Relaxed point defects in In3AlP4 (P-43m)

Each is one defect in a periodic cell, named by the atoms that it adds and removes. Nearby atoms may have rearranged, and its site needn't be the most stable one. Unless it was free, the lattice is the bulk crystal's, which may come from another functional.

One interstitial H atom (Al6HIn18P24, charge +1), loosely relaxed in r2SCAN:
49
Lattice="-5.7942 -5.7942 5.7942 -5.7942 5.7942 5.7942 -5.7942 0 -11.5883" pbc="T T T"
P -7.234 1.35 -7.146
In -8.664 -2.856 -5.866
Al -5.812 -0.004 -5.758
In -8.752 2.884 -5.753
P -10.102 -4.587 -4.625
P -7.21 -1.389 -4.397
P -10.246 1.372 -4.387
P -4.45 1.386 -4.389
H -11.104 -3.788 -4.048
In -5.824 -2.887 -2.872
In -8.706 0.018 -2.902
In -2.933 -0.014 -2.9
In -11.62 2.904 -2.9
In -5.823 2.909 -2.879
In -11.905 -2.555 -2.523
P -4.439 -1.385 -1.377
P -12.983 1.366 -1.403
P -7.208 1.39 -1.38
P -10.255 4.401 -1.359
P -10.174 -1.309 -1.282
In -8.702 -2.93 0.048
Al -5.833 -0.013 -0.012
In -8.721 2.887 0.011
Al -11.617 0.054 0.069
P -13.014 -1.378 1.395
P -7.205 -1.381 1.392
P -10.227 1.408 1.43
P -4.45 1.363 1.361
P -7.212 4.406 1.382
In -5.823 -2.89 2.896
In -8.72 -0.014 2.909
In -2.933 -0.002 2.85
In -5.842 2.856 2.861
In -14.51 -0.033 2.967
P -4.42 4.339 4.344
P -7.199 -4.422 4.392
P -10.222 -1.391 4.429
P -4.43 -1.371 4.397
P -13.002 1.385 4.423
P -7.205 1.371 4.412
Al -5.845 5.679 5.673
In -8.723 -2.938 5.789
Al -11.618 -0.013 5.8
Al -5.803 0.012 5.787
In -8.723 2.883 5.781
P -7.221 -1.369 7.16
P -10.25 1.398 7.168
P -7.202 4.396 7.16
In -8.757 0.029 8.671

One interstitial H atom (Al6HIn18P24, charge -1), relaxed in r2SCAN:
49
Lattice="-5.7942 -5.7942 5.7942 -5.7942 5.7942 5.7942 -5.7942 0 -11.5883" pbc="T T T"
P -7.202 -1.407 -10.081
In -8.687 0.037 -8.645
P -7.139 1.4 -7.153
P -10.183 -1.359 -7.148
Al -11.575 0.012 -5.778
Al -5.783 0.007 -5.768
In -8.631 2.904 -5.761
In -8.741 -2.944 -5.747
P -10.313 -4.514 -4.508
P -12.945 -1.357 -4.383
P -7.191 -1.391 -4.41
P -10.187 1.408 -4.389
P -4.39 1.37 -4.379
In -11.54 -2.935 -2.936
In -5.788 -2.876 -2.889
In -14.448 0.042 -2.897
In -8.675 0.009 -2.881
In -2.817 -0.012 -2.825
In -11.558 2.909 -2.837
P -15.877 -1.402 -1.401
P -10.197 -1.388 -1.386
P -4.421 -1.365 -1.369
P -7.163 1.408 -1.377
P -10.174 4.437 -1.354
P -12.951 1.4 -1.348
In -8.695 -2.901 0.016
Al -11.572 0.002 0.01
Al -5.782 0.026 0.005
In -8.665 2.92 0.016
P -12.941 -1.361 1.419
P -7.174 -1.355 1.372
P -10.185 1.399 1.394
P -4.406 1.401 1.402
P -7.146 4.432 1.373
In -11.553 -2.885 2.908
In -5.757 -2.835 2.88
In -14.53 0.048 2.854
In -8.667 0.014 2.916
In -5.781 2.954 2.946
P -7.195 -4.263 4.385
P -10.2 -1.348 4.429
P -12.986 1.401 4.393
P -7.155 1.386 4.428
H -7.094 4.536 4.501
Al -6.099 5.505 5.494
In -8.699 -2.844 5.835
Al -11.592 0.034 5.792
In -8.643 2.953 5.795
P -10.193 1.406 7.174

One interstitial Mg atom (Al6In18MgP24), relaxed in r2SCAN:
49
Lattice="-5.7942 -5.7942 5.7942 -5.7942 5.7942 5.7942 -5.7942 0 -11.5883" pbc="T T T"
P -7.134 1.352 -7.222
In -8.688 -2.741 -5.799
Al -5.78 0.007 -5.788
In -8.686 2.765 -5.802
P -10.2 -4.405 -4.395
P -7.155 -1.346 -4.379
P -10.232 1.35 -4.379
P -4.387 1.374 -4.399
In -5.766 -2.878 -2.882
In -11.589 -2.803 -2.872
In -8.703 -0.016 -2.869
In -2.866 -0.003 -2.899
In -11.573 2.985 -2.935
In -5.765 2.812 -2.839
P -4.403 -1.36 -1.391
P -12.963 1.389 -1.41
P -7.193 1.364 -1.354
P -10.19 -1.388 -1.341
P -10.206 4.394 -1.349
In -8.675 -2.9 0.041
Mg -14.48 -0.023 -0.004
Al -11.539 -0.003 0.003
Al -5.793 0.005 -0.002
Al -0.043 -0.005 -0.005
In -8.675 2.874 0.028
P -12.948 -1.409 1.404
P -7.18 -1.361 1.385
P -10.216 1.402 1.405
P -4.391 1.359 1.35
P -7.16 4.391 1.383
In -5.812 2.81 2.836
In -5.816 -2.878 2.88
In -8.712 0.001 2.894
In -2.879 -0.015 2.868
In -14.461 -0.01 3.032
P -7.163 -4.392 4.39
P -10.214 -1.397 4.409
P -4.431 -1.343 4.378
P -12.939 1.428 4.441
P -7.197 1.375 4.4
P -4.431 4.389 4.388
In -8.706 2.894 5.747
In -8.707 -2.922 5.762
Al -11.589 -0.004 5.793
Al -5.806 0.006 5.788
P -7.176 -1.402 7.14
P -10.239 1.429 7.145
P -7.192 4.404 7.135
In -8.71 -0.006 8.548

One interstitial Mg atom (Al12In36MgP48, charge +2), relaxed in r2SCAN:
97
Lattice="5.7942 11.5883 5.7942 5.7942 5.7942 -11.5883 -5.7942 11.5883 -5.7942" pbc="T T T"
P 1.372 18.775 -15.996
In 2.896 17.387 -14.319
P 4.401 12.959 -12.962
P 4.419 24.563 -12.956
P 1.357 15.969 -12.938
P 4.442 18.788 -12.933
Al 5.793 11.597 -11.575
In 2.905 14.473 -11.566
Al -0.004 17.386 -11.575
Al 5.802 17.369 -11.566
In 2.892 20.284 -11.561
Al 5.785 23.147 -11.595
P 4.408 10.204 -10.214
P 1.374 12.958 -10.207
P -1.404 16.009 -10.212
P 4.406 15.997 -10.2
P 1.378 18.761 -10.204
P 4.408 21.794 -10.197
P 7.146 24.526 -10.187
In 0.015 8.686 -8.698
In 2.913 11.601 -8.693
In 8.683 11.616 -8.681
In 0.045 14.54 -8.742
In 5.793 14.485 -8.689
In 2.9 17.387 -8.692
In 8.672 17.379 -8.696
In 0.001 20.278 -8.693
In 5.791 20.272 -8.695
In 2.895 23.181 -8.693
In 8.694 23.158 -8.685
In 5.781 26.068 -8.691
In 5.753 8.747 -8.637
P 4.417 7.166 -7.179
P 1.41 10.193 -7.194
P 7.195 10.212 -7.169
P -1.369 12.979 -7.18
P 4.426 12.962 -7.177
P 1.388 15.997 -7.172
P 7.175 15.998 -7.182
P 4.42 18.756 -7.181
P 10.188 18.774 -7.19
P 1.385 21.793 -7.187
P 7.178 21.787 -7.184
P 4.414 24.557 -7.175
In 2.915 8.688 -5.789
Mg -2.896 11.589 -5.794
Al 0.113 11.581 -5.791
Al 5.799 11.585 -5.788
In 2.919 14.481 -5.806
In 8.672 14.481 -5.799
In -2.897 14.653 -5.795
Al 0.008 17.39 -5.805
Al 5.793 17.371 -5.799
Al 11.481 17.376 -5.797
In 2.897 20.267 -5.828
In 8.679 20.279 -5.793
Al 5.803 23.171 -5.815
P 1.375 7.181 -4.429
P -1.376 10.195 -4.397
P 4.418 10.202 -4.416
P 1.405 12.983 -4.403
P 7.176 12.969 -4.413
P -1.358 16.036 -4.381
P 4.416 15.992 -4.418
P 10.181 15.989 -4.399
P 1.397 18.762 -4.425
P 7.171 18.763 -4.423
P 4.436 21.766 -4.446
In 2.9 23.184 -3.064
In -0.049 20.226 -2.954
In 2.905 5.826 -2.904
In 2.917 11.583 -2.899
In 0.011 14.483 -2.894
In 5.793 14.477 -2.902
In 2.898 17.362 -2.916
In 8.676 17.394 -2.897
In 0.049 8.639 -2.838
P 1.357 4.45 -1.417
P 4.416 7.182 -1.378
P 1.387 10.22 -1.386
P 4.413 12.97 -1.386
P 1.389 15.998 -1.39
P 7.177 15.999 -1.395
P 4.445 18.729 -1.41
P 1.38 21.785 -1.399
In 2.898 8.691 -0.002
Al 5.786 11.574 -0.024
In 2.899 14.477 -0.006
In 8.695 14.493 -0.026
Al 5.803 17.355 0.003
In 2.9 20.113 -0.004
P 7.146 12.996 1.341
P 1.382 7.186 1.378
P 4.408 10.218 1.382
P 1.383 12.974 1.377
P 4.407 15.997 1.382
In 5.784 14.484 2.892

One interstitial Mg atom (Al12In36MgP48, charge +1, atomic moments summing to 0.4 μB), relaxed in r2SCAN:
97
Lattice="5.7942 11.5883 5.7942 5.7942 5.7942 -11.5883 -5.7942 11.5883 -5.7942" pbc="T T T"
P 1.374 18.782 -15.998
In -0.009 14.488 -14.48
In 2.891 17.381 -14.323
P 4.396 12.96 -12.952
P 1.349 15.978 -12.922
P 4.431 18.796 -12.928
P 4.412 24.558 -12.948
In 2.894 8.696 -11.579
Al 5.784 11.592 -11.57
In 2.903 14.473 -11.564
Al -0.016 17.386 -11.56
Al 5.798 17.373 -11.571
In 2.885 20.296 -11.561
Al 5.784 23.15 -11.587
P 4.421 10.197 -10.204
P 1.393 12.947 -10.221
P 7.171 12.98 -10.208
P -1.402 16.01 -10.207
P 4.407 16 -10.199
P 1.375 18.767 -10.203
P 4.409 21.796 -10.189
P 7.15 24.526 -10.183
In 0.044 14.509 -8.758
In 2.883 5.804 -8.681
In 0.014 8.692 -8.693
In 2.925 11.589 -8.696
In 8.675 11.615 -8.672
In 5.792 14.487 -8.686
In 2.894 17.388 -8.694
In 8.684 17.375 -8.695
In 5.795 20.266 -8.695
In 2.893 23.187 -8.69
In 8.698 23.155 -8.68
In 5.756 8.721 -8.613
P 4.399 7.167 -7.152
P 1.408 10.204 -7.193
P 7.18 10.225 -7.156
P -1.377 12.983 -7.176
P 4.42 12.969 -7.175
P 1.38 15.996 -7.191
P 7.178 16.003 -7.179
P 4.42 18.754 -7.181
P 10.19 18.774 -7.185
P 1.383 21.796 -7.183
P 7.18 21.779 -7.186
P 4.417 24.558 -7.173
In 2.904 2.912 -5.816
In 2.905 8.691 -5.785
Mg -2.897 11.585 -5.791
Al 0.097 11.583 -5.79
Al 5.794 11.595 -5.783
In 2.908 14.491 -5.813
In 8.678 14.486 -5.793
In -2.9 14.636 -5.796
Al 0.006 17.382 -5.817
Al 5.796 17.376 -5.795
Al 11.506 17.38 -5.799
In 2.899 20.266 -5.827
Al 5.812 23.168 -5.821
P 4.441 21.769 -4.453
P 1.37 7.185 -4.432
P -1.372 10.2 -4.401
P 4.412 10.209 -4.412
P 1.402 12.988 -4.406
P 7.174 12.979 -4.41
P -1.364 16.041 -4.381
P 4.418 15.991 -4.422
P 10.187 16 -4.398
P 1.398 18.747 -4.444
P 7.174 18.765 -4.417
In 2.899 23.176 -3.052
In 2.897 5.821 -2.911
In 5.791 8.694 -2.898
In 2.905 11.585 -2.896
In 0.003 14.484 -2.895
In 5.79 14.479 -2.895
In 2.896 17.357 -2.92
In -0.025 20.211 -2.942
In 0.028 8.634 -2.848
P 1.354 4.452 -1.411
P 4.41 7.183 -1.383
P 1.377 10.216 -1.386
P 4.409 12.968 -1.38
P 1.384 16 -1.387
P 7.171 15.999 -1.391
P 4.437 18.725 -1.414
P 1.375 21.788 -1.395
In 2.895 8.693 -0.002
Al 5.785 11.575 -0.014
In 2.898 14.481 -0.002
Al 5.801 17.358 0.001
In 2.901 20.121 -0.003
P 7.151 12.999 1.342
P 4.414 10.206 1.386
P 1.387 12.968 1.377
P 4.411 15.998 1.382
In 5.787 14.484 2.898

One interstitial Cl atom (Al6ClIn18P24, charge -1), relaxed in r2SCAN:
49
Lattice="-5.7942 -5.7942 5.7942 -5.7942 5.7942 5.7942 -5.7942 0 -11.5883" pbc="T T T"
In -8.659 -0.025 -8.702
P -7.15 1.426 -7.253
Al -5.704 0.1 -5.908
In -8.707 -2.874 -5.773
In -8.662 2.881 -5.805
P -10.339 -4.568 -4.577
P -7.039 -1.225 -4.568
P -12.944 -1.375 -4.434
P -10.195 1.381 -4.427
In -2.924 -0.026 -2.959
In -11.517 -2.878 -2.945
Cl -8.656 -2.935 -2.935
In -5.839 -2.873 -2.889
In -14.437 -0.026 -2.861
In -8.67 -0.024 -2.918
In -11.579 2.888 -2.909
P -4.414 -1.379 -1.386
P -12.981 1.419 -1.366
P -7.159 1.38 -1.39
P -10.173 4.408 -1.424
P -10.296 -1.247 -1.274
In -8.635 -2.877 -0.048
Al -5.77 0.011 -0.005
In -8.694 2.879 -0.017
Al -11.64 0.078 0.075
P -10.161 -4.365 1.34
P -12.975 -1.388 1.396
P -7.143 -1.369 1.38
P -10.209 1.418 1.424
P -4.367 1.361 1.368
P -7.166 4.331 1.414
In -11.571 -2.906 2.885
In -5.78 -2.913 2.887
In -14.472 0.023 2.882
In -8.701 -0.022 2.886
In -5.779 2.817 2.887
P -7.194 -4.46 4.339
P -10.148 -1.45 4.421
P -4.42 -1.37 4.397
P -7.195 1.362 4.402
P -4.4 4.338 4.363
P -12.815 1.227 4.554
Al -5.873 5.669 5.684
In -8.624 -2.944 5.786
Al -5.793 0.014 5.777
In -8.737 2.847 5.777
Al -11.495 -0.126 5.888
P -7.215 4.34 7.146
P -10.168 1.333 7.226

One interstitial Cl atom (Al6ClIn18P24, charge +1), loosely relaxed in r2SCAN:
49
Lattice="-5.7942 -5.7942 5.7942 -5.7942 5.7942 5.7942 -5.7942 0 -11.5883" pbc="T T T"
P -10.197 -1.413 -7.174
P -7.197 1.393 -7.242
Al -5.763 0.091 -5.858
In -8.441 -2.668 -5.82
In -8.72 2.858 -5.808
Cl -11.167 -4.271 -5.322
P -12.968 -1.405 -4.404
P -7.031 -1.224 -4.367
P -10.217 1.356 -4.427
P -9.657 -3.849 -3.853
In -3.073 -0.075 -3.075
In -5.801 -2.882 -2.868
In -8.678 0.044 -2.901
In -11.606 2.847 -2.928
In -11.608 -2.646 -2.637
P -4.428 -1.391 -1.38
P -13.005 1.378 -1.374
P -7.17 1.406 -1.393
P -10.254 4.386 -1.405
P -10.142 -1.208 -1.235
In -8.639 -2.846 0.02
Al -5.805 0.002 -0.024
In -8.723 2.868 -0.025
Al -11.608 0.087 0.081
P -10.231 -4.324 1.295
P -4.42 1.368 1.336
P -7.217 4.379 1.341
P -12.993 -1.397 1.354
P -7.141 -1.362 1.404
P -10.215 1.426 1.436
In -2.941 -0.006 2.846
In -5.844 2.823 2.821
In -11.59 -2.885 2.89
In -5.809 -2.936 2.897
In -8.706 -0.017 2.888
In -14.407 -0.122 2.994
P -7.385 -4.484 4.2
P -4.436 4.316 4.324
P -10.211 -1.386 4.407
P -12.965 1.393 4.439
P -7.19 1.352 4.398
Al -6.205 5.407 5.393
In -8.699 -2.927 5.766
Al -11.605 -0.026 5.794
Al -5.803 -0.023 5.784
In -8.764 2.807 5.759
P -10.248 1.345 7.18
P -7.271 4.306 7.161
In -8.723 -0.007 8.67

One interstitial Cl atom (Al6ClIn18P24, atomic moments summing to 0.5 μB), loosely relaxed in r2SCAN:
49
Lattice="-5.7942 -5.7942 5.7942 -5.7942 5.7942 5.7942 -5.7942 0 -11.5883" pbc="T T T"
P -7.202 1.408 -7.281
Al -5.765 0.115 -5.897
In -8.536 -2.713 -5.786
In -8.725 2.869 -5.827
Cl -11.063 -4.465 -5.235
P -7.038 -1.193 -4.429
P -10.228 1.363 -4.439
P -9.281 -3.566 -3.503
In -3.11 -0.073 -3.111
In -5.88 -2.875 -2.878
In -14.49 -0.032 -2.886
In -8.695 0.021 -2.916
In -11.63 2.86 -2.944
In -11.553 -2.709 -2.735
P -4.461 -1.391 -1.404
P -13.015 1.396 -1.359
P -7.188 1.402 -1.403
P -10.254 4.408 -1.441
P -10.193 -1.187 -1.238
In -8.644 -2.835 -0.03
Al -5.813 0.005 -0.031
In -8.748 2.874 -0.048
Al -11.621 0.107 0.095
P -10.244 -4.302 1.261
P -4.42 1.36 1.326
P -7.23 4.355 1.342
P -13.02 -1.374 1.358
P -7.151 -1.361 1.394
P -10.234 1.446 1.447
In -2.94 -0.028 2.834
In -5.859 2.797 2.814
In -5.833 -2.953 2.901
In -11.613 -2.881 2.876
In -8.728 -0.026 2.879
In -14.376 -0.047 3.023
P -7.425 -4.507 4.15
P -4.463 4.294 4.301
P -10.207 -1.412 4.413
P -4.426 -1.412 4.402
P -7.214 1.339 4.393
P -12.873 1.357 4.54
Al -6.209 5.454 5.379
In -8.67 -2.956 5.749
In -8.801 2.802 5.739
Al -5.815 -0.022 5.776
Al -11.549 -0.062 5.861
P -7.299 4.29 7.12
P -7.172 -1.414 7.17
P -10.216 1.332 7.221

One interstitial B atom (Al6BIn18P24, charge +3), loosely relaxed in r2SCAN:
49
Lattice="-5.7942 -5.7942 5.7942 -5.7942 5.7942 5.7942 -5.7942 0 -11.5883" pbc="T T T"
P -7.155 1.373 -7.197
In -8.764 2.872 -5.88
In -8.704 -2.572 -5.809
Al -5.808 0.055 -5.738
P -9.892 -4.604 -4.605
P -12.918 -1.408 -4.447
P -10.208 1.371 -4.376
P -4.406 1.443 -4.413
P -7.13 -1.328 -4.344
In -11.532 3.009 -2.992
In -8.656 0.044 -2.871
In -2.911 0.006 -2.874
In -11.594 -2.842 -2.848
In -5.681 2.842 -2.762
P -10.107 -1.415 -1.405
P -4.427 -1.388 -1.399
P -7.192 1.414 -1.356
P -10.292 4.345 -1.258
P -13.132 1.227 -1.137
Al -11.387 -0.015 -0.003
Al -5.776 -0.007 -0.013
In -8.624 -2.871 0.054
In -8.658 2.896 0.071
B -14.027 0.404 0.412
P -13.142 -1.139 1.245
P -4.418 1.402 1.339
P -7.133 -1.368 1.402
P -1.408 -1.352 1.365
P -10.146 1.374 1.424
P -7.191 4.451 1.394
In -2.917 0.052 2.847
In -5.862 2.843 2.825
In -5.784 -2.928 2.883
In -8.639 -0.016 2.918
In -11.565 2.867 2.895
In -14.513 -0.023 3.224
P -4.463 -1.3 4.341
P -4.475 4.325 4.32
P -7.164 -4.407 4.406
P -10.187 -1.335 4.429
P -7.191 1.405 4.418
P -12.918 1.413 4.478
Al -5.792 5.729 5.698
In -8.686 -2.909 5.774
Al -11.557 0.008 5.849
Al -5.809 0.047 5.775
In -8.705 2.912 5.767
P -10.152 1.391 7.195
In -8.732 -0.111 8.65

One interstitial B atom (Al6BIn18P24, charge +1), loosely relaxed in r2SCAN:
49
Lattice="-5.7942 -5.7942 5.7942 -5.7942 5.7942 5.7942 -5.7942 0 -11.5883" pbc="T T T"
P -7.125 1.326 -7.235
In -8.687 -2.722 -5.801
Al -5.777 0.006 -5.778
In -8.691 2.711 -5.797
P -10.03 -4.547 -4.56
P -7.152 -1.341 -4.373
P -10.247 1.32 -4.36
P -4.43 1.42 -4.417
In -11.517 -2.949 -2.964
In -8.677 0.002 -2.851
In -2.928 0.005 -2.913
In -11.646 2.849 -2.841
P -10.188 -1.421 -1.4
P -4.428 -1.369 -1.389
P -7.175 1.425 -1.391
P -10.235 4.352 -1.315
P -15.813 -1.245 -1.237
P -13.131 1.254 -1.248
In -8.676 -2.883 0.027
B -14.478 -0.019 -0.002
Al -11.504 -0.006 -0.005
Al -5.794 0.033 -0.002
Al -0.08 -0.009 0.001
In -8.651 2.882 0.06
P -13.154 -1.244 1.232
P -7.16 -1.366 1.385
P -10.183 1.379 1.409
P -4.408 1.416 1.385
P -7.147 4.422 1.42
In -11.65 -2.83 2.835
In -2.901 0.003 2.85
In -5.789 -2.907 2.886
In -8.658 0.006 2.912
In -11.588 2.884 2.9
In -5.719 2.959 2.954
In -14.511 -0.024 3.06
P -7.193 -4.415 4.379
P -10.23 -1.372 4.38
P -4.433 -1.338 4.368
P -12.964 1.398 4.446
P -7.153 1.422 4.414
In -8.725 -2.917 5.733
Al -11.588 -0.007 5.795
Al -5.81 0.005 5.776
In -8.707 2.91 5.761
P -7.141 -1.448 7.109
P -10.21 1.397 7.14
P -7.194 4.373 7.187
In -8.66 -0.023 8.525

One interstitial B atom (Al6BIn18P24, charge -1), loosely relaxed in r2SCAN:
49
Lattice="-5.7942 -5.7942 5.7942 -5.7942 5.7942 5.7942 -5.7942 0 -11.5883" pbc="T T T"
P -7.179 1.452 -7.327
Al -5.783 0.09 -5.977
In -8.737 -2.894 -5.914
In -8.686 2.891 -5.851
P -7.269 -1.187 -4.707
P -10.22 -4.454 -4.554
P -10.234 1.404 -4.477
P -4.438 1.398 -4.486
In -6.041 -2.745 -3.19
In -11.551 -2.91 -3.052
In -8.691 0.034 -2.998
In -11.599 2.949 -2.981
In -2.993 -0.022 -2.914
In -14.356 -0.053 -2.818
B -7.348 -4.117 -2.013
P -10.194 -1.383 -1.503
P -4.545 -1.417 -1.471
P -10.178 4.456 -1.496
P -12.89 1.407 -1.395
P -7.206 1.389 -1.445
P -6.463 -3.971 -0.438
In -8.756 2.876 -0.071
In -8.738 -2.854 -0.043
Al -11.543 -0.015 -0.038
Al -5.862 -0.024 -0.04
P -12.971 -1.382 1.308
P -1.441 -1.382 1.296
P -4.451 1.361 1.327
P -7.289 -1.303 1.411
P -10.254 1.415 1.354
P -7.282 4.257 1.483
In -11.612 -2.882 2.849
In -5.847 -2.902 2.795
In -2.911 0.002 2.831
In -14.409 0.112 2.838
In -8.79 0.067 2.947
In -5.816 2.797 2.921
P -7.227 -4.412 4.324
P -4.466 -1.367 4.318
P -10.283 -1.383 4.447
P -4.425 4.381 4.363
P -7.233 1.377 4.451
In -8.722 -2.919 5.742
Al -5.844 5.785 5.698
Al -5.819 -0.007 5.755
In -8.831 2.882 5.755
Al -11.537 -0.206 6.148
P -7.184 -1.401 7.111
P -10.074 1.304 7.332

One interstitial B atom (Al6BIn18P24, charge -3), loosely relaxed in r2SCAN:
49
Lattice="-5.7942 -5.7942 5.7942 -5.7942 5.7942 5.7942 -5.7942 0 -11.5883" pbc="T T T"
In -8.425 -0.236 -8.181
P -7.021 1.779 -7.447
P -10.229 4.309 -7.091
Al -5.58 0.35 -6.124
In -8.622 2.728 -5.749
P -7.546 -0.476 -5.567
In -8.787 -3.081 -5.536
P -4.314 1.397 -4.39
P -10.356 -4.656 -4.349
P -10.171 1.286 -4.319
P -13.058 4.288 -4.319
B -7.629 -1.736 -4.169
In -6.01 -2.803 -3.092
In -11.417 -2.66 -3.138
In -2.947 -0.126 -2.862
In -11.583 2.811 -2.852
In -5.794 2.833 -2.881
In -8.61 -0.255 -2.812
In -14.507 -0.068 -2.788
P -4.492 -1.492 -1.369
P -10.146 4.337 -1.355
P -10.256 -1.388 -1.257
P -13.019 1.347 -1.3
P -7.128 1.3 -1.344
In -8.632 -2.903 -0.007
In -8.683 2.775 0.021
Al -11.638 -0.042 0.072
Al -5.711 -0.018 0.076
P -12.993 -1.447 1.436
P -7.155 -1.406 1.417
P -10.231 1.327 1.446
P -7.188 4.325 1.403
P -4.29 1.209 1.562
In -5.866 -2.979 2.947
In -14.473 -0.075 2.946
In -8.705 -0.056 2.942
In -5.745 2.824 2.882
P -12.944 1.344 4.413
P -7.2 1.391 4.409
P -7.24 -4.531 4.452
P -4.536 -1.558 4.513
P -10.204 -1.469 4.472
Al -11.628 -0.065 5.814
Al -5.786 0.023 5.777
In -8.774 2.822 5.843
Al -5.912 5.62 5.847
In -8.712 -3.017 5.901
P -7.234 -1.292 7.101
P -10.261 1.285 7.24

One interstitial B atom (Al6BIn18P24, charge -2, atomic moments summing to 0.4 μB), loosely relaxed in r2SCAN:
49
Lattice="-5.7942 -5.7942 5.7942 -5.7942 5.7942 5.7942 -5.7942 0 -11.5883" pbc="T T T"
P -7.197 1.429 -7.298
In -8.809 -2.846 -5.877
Al -5.796 0.072 -5.933
In -8.683 2.891 -5.814
P -7.29 -1.203 -4.636
P -10.237 -4.456 -4.51
P -10.267 1.414 -4.477
In -11.567 -2.902 -3.01
In -6.094 -2.766 -3.045
In -8.747 0.044 -2.969
In -2.943 0.011 -3.005
In -5.802 2.871 -2.978
In -11.628 2.957 -2.967
In -14.291 -0.078 -2.735
B -7.531 -3.994 -1.818
P -4.494 -1.356 -1.516
P -10.366 -1.233 -1.485
P -10.2 4.452 -1.479
P -7.22 1.397 -1.444
P -12.936 1.48 -1.324
In -8.775 -2.808 -0.307
Al -5.845 -0.015 -0.066
Al -11.623 0.071 0.038
In -8.765 2.882 -0.05
P -10.193 -4.354 1.24
P -7.284 -1.366 1.291
P -1.47 -1.402 1.276
P -4.442 1.364 1.323
P -13.003 -1.363 1.366
P -10.278 1.457 1.417
P -7.2 4.288 1.412
In -5.849 -2.96 2.687
In -2.922 -0.015 2.836
In -8.738 0.017 2.858
In -14.39 0.171 2.933
In -5.818 2.812 2.912
P -7.179 -4.443 4.296
P -4.52 -1.375 4.288
P -10.17 -1.478 4.372
P -7.25 1.367 4.412
P -4.414 4.365 4.388
P -12.067 1.697 5.319
In -8.664 -2.974 5.725
Al -5.84 -0.003 5.74
In -8.895 2.838 5.717
Al -5.833 5.772 5.715
Al -11.321 -0.275 6.077
P -7.185 -1.41 7.115
P -9.976 1.239 7.389

One interstitial B atom (Al6BIn18P24, atomic moments summing to 0.4 μB), loosely relaxed in r2SCAN:
49
Lattice="-5.7942 -5.7942 5.7942 -5.7942 5.7942 5.7942 -5.7942 0 -11.5883" pbc="T T T"
In -8.683 0.032 -8.647
P -7.125 1.43 -7.19
P -10.167 -1.383 -7.15
In -8.603 -2.957 -5.825
Al -5.811 0.018 -5.77
Al -11.499 0.063 -5.791
In -8.489 3.089 -5.793
P -10.132 -4.488 -4.484
P -10.064 1.503 -4.483
P -7.14 -1.42 -4.419
P -4.498 1.42 -4.337
In -11.565 -2.983 -3.062
In -11.521 3.059 -3.109
In -8.638 0.017 -2.99
In -2.948 0.014 -2.886
In -5.867 -2.822 -2.695
In -5.851 2.824 -2.685
P -13.141 1.587 -1.867
P -10.192 -1.439 -1.618
P -15.946 -1.345 -1.422
P -7.332 -4.335 -1.266
P -4.454 -1.28 -1.282
P -7.292 1.319 -1.26
P -10.275 4.355 -1.308
Al -11.715 0.133 -0.822
In -8.834 -2.788 0.107
Al -5.852 0.029 0.12
In -8.895 2.74 0.146
B -11.774 0.199 1.166
P -1.4 -1.247 1.298
P -7.297 4.345 1.418
P -7.255 -1.336 1.485
P -4.429 1.405 1.452
P -12.85 -1.279 1.68
P -10.347 1.294 1.769
In -5.806 -2.849 2.915
In -5.811 2.924 2.935
In -14.557 -0.003 3.034
In -8.681 -0.013 3.127
P -7.198 -4.38 4.371
P -7.147 1.439 4.511
P -10.266 -1.399 4.55
Al -5.779 -5.748 5.696
In -8.698 -2.926 5.826
Al -11.749 -0.004 5.82
In -8.727 2.947 5.818
P -7.135 -1.37 7.111
P -10.338 1.426 7.096
In -8.816 -0.025 8.46

One interstitial B atom (Al6BIn18P24, charge +2, atomic moments summing to 0.5 μB), relaxed in r2SCAN:
49
Lattice="-5.7942 -5.7942 5.7942 -5.7942 5.7942 5.7942 -5.7942 0 -11.5883" pbc="T T T"
P -7.137 1.382 -7.209
In -8.754 2.85 -5.863
In -8.699 -2.602 -5.803
Al -5.795 0.065 -5.747
P -9.923 -4.596 -4.599
P -12.915 -1.421 -4.428
P -7.131 -1.32 -4.353
P -10.226 1.372 -4.363
P -4.421 1.46 -4.397
In -11.501 -2.913 -2.923
In -8.66 0.049 -2.865
In -2.918 0.022 -2.881
In -11.59 2.939 -2.884
P -10.116 -1.418 -1.408
P -4.42 -1.381 -1.393
P -7.171 1.441 -1.383
P -10.269 4.364 -1.263
P -13.122 1.238 -1.17
Al -11.408 -0.022 -0.015
Al -5.78 0.013 -0.019
In -8.635 -2.874 0.051
In -8.653 2.893 0.063
B -14.066 0.375 0.374
P -13.142 -1.175 1.234
P -7.135 -1.362 1.399
P -1.394 -1.381 1.389
P -10.157 1.373 1.415
P -4.413 1.4 1.351
P -7.187 4.449 1.399
In -5.841 2.861 2.846
In -5.782 -2.92 2.894
In -11.564 -2.823 2.937
In -8.647 -0.009 2.924
In -2.897 0.045 2.856
In -11.566 2.879 2.894
In -14.508 -0.018 3.184
P -4.451 4.339 4.344
P -7.162 -4.415 4.414
P -10.186 -1.342 4.434
P -4.455 -1.299 4.357
P -7.186 1.405 4.423
P -12.918 1.413 4.471
Al -5.793 5.719 5.726
In -8.684 -2.908 5.777
Al -11.555 0.009 5.843
Al -5.815 0.037 5.798
In -8.703 2.911 5.782
P -10.161 1.388 7.199
In -8.709 -0.099 8.656
